Relaxed structures: Im-3m Cr(100) on Fm-3m Cu(111)

3 cells of Cr(100) on 5 of Cu(111), with [011] along [1-21]; the film is strained by +4.8% and +0.8% in the plane and −3.1% along its normal. The learned potential PET-MAD placed the film on the substrate, for up to three pairs of terminations. DFT then relaxed up to 6 Å on each side of the interface, with the rest of the substrate held and the rest of the film rigid, and the same atoms of each slab alone.

The interface (Cr24Cu30), relaxed in r2SCAN+rVV10:
54
Lattice="0 4.3716 0 -6.3098 -2.1858 0 0 0 35.84" pbc="T T F"
Cu -5.047 -1.462 6.761
Cu -3.785 0.724 6.761
Cu -1.261 0.724 6.761
Cu -2.523 2.909 6.761
Cu 0.001 2.909 6.761
Cu -3.786 -0.734 8.789
Cu -5.048 1.452 8.789
Cu -2.524 1.452 8.789
Cu 0 1.452 8.789
Cu -1.262 3.638 8.789
Cu -6.305 -2.184 10.821
Cu -5.043 0.002 10.821
Cu -2.519 0.002 10.821
Cu -3.781 2.188 10.821
Cu -1.257 2.188 10.821
Cu -0.001 2.948 12.824
Cu -5.032 -1.442 12.85
Cu -3.77 0.712 12.89
Cu -1.28 0.744 12.851
Cu -2.542 2.898 12.891
Cu -6.304 -0.653 14.791
Cu -5.007 1.492 14.848
Cu -1.291 3.678 14.85
Cu -3.757 -0.738 15.016
Cu -2.54 1.448 15.019
Cu -6.303 -2.083 16.692
Cu -5.092 0.094 16.869
Cu -1.203 2.28 16.875
Cu -2.427 0.071 17.26
Cu -3.871 2.258 17.251
Cr -0.004 0.045 19.075
Cr -4.197 0.052 19.132
Cr -2.118 2.237 19.134
Cr -2.105 0.055 20.499
Cr -4.212 2.24 20.499
Cr -0.003 2.239 20.519
Cr -4.21 0.056 22.005
Cr -0.003 0.056 22
Cr -2.106 2.242 22.005
Cr -2.107 0.057 23.46
Cr -4.21 2.243 23.46
Cr -0.004 2.243 23.468
Cr -4.21 0.058 24.957
Cr -0.003 0.058 24.957
Cr -2.107 2.244 24.957
Cr -2.107 0.058 26.387
Cr -4.21 2.244 26.387
Cr -0.003 2.244 26.387
Cr -4.21 0.058 27.818
Cr -0.003 0.058 27.818
Cr -2.107 2.244 27.818
Cr -2.107 0.058 29.248
Cr -4.21 2.244 29.248
Cr -0.003 2.244 29.248

The strained slab of Im-3m Cr(100) alone (Cr24), relaxed in r2SCAN+rVV10:
24
Lattice="0 4.3716 0 -6.3098 -2.1858 0 0 0 23.04" pbc="T T F"
Cr -6.309 -2.128 6.355
Cr -4.205 0.058 6.355
Cr -2.102 2.243 6.355
Cr -6.309 0.058 7.796
Cr -2.102 0.058 7.796
Cr -4.205 2.244 7.796
Cr -6.309 -2.128 9.287
Cr -4.205 0.058 9.287
Cr -2.102 2.243 9.287
Cr -6.309 0.058 10.752
Cr -2.102 0.058 10.752
Cr -4.205 2.243 10.752
Cr -6.309 -2.128 12.235
Cr -4.205 0.058 12.235
Cr -2.102 2.243 12.235
Cr -6.309 0.058 13.665
Cr -2.102 0.058 13.665
Cr -4.205 2.243 13.665
Cr -6.309 -2.128 15.096
Cr -4.205 0.058 15.096
Cr -2.102 2.243 15.096
Cr -6.309 0.058 16.526
Cr -2.102 0.058 16.526
Cr -4.205 2.243 16.526
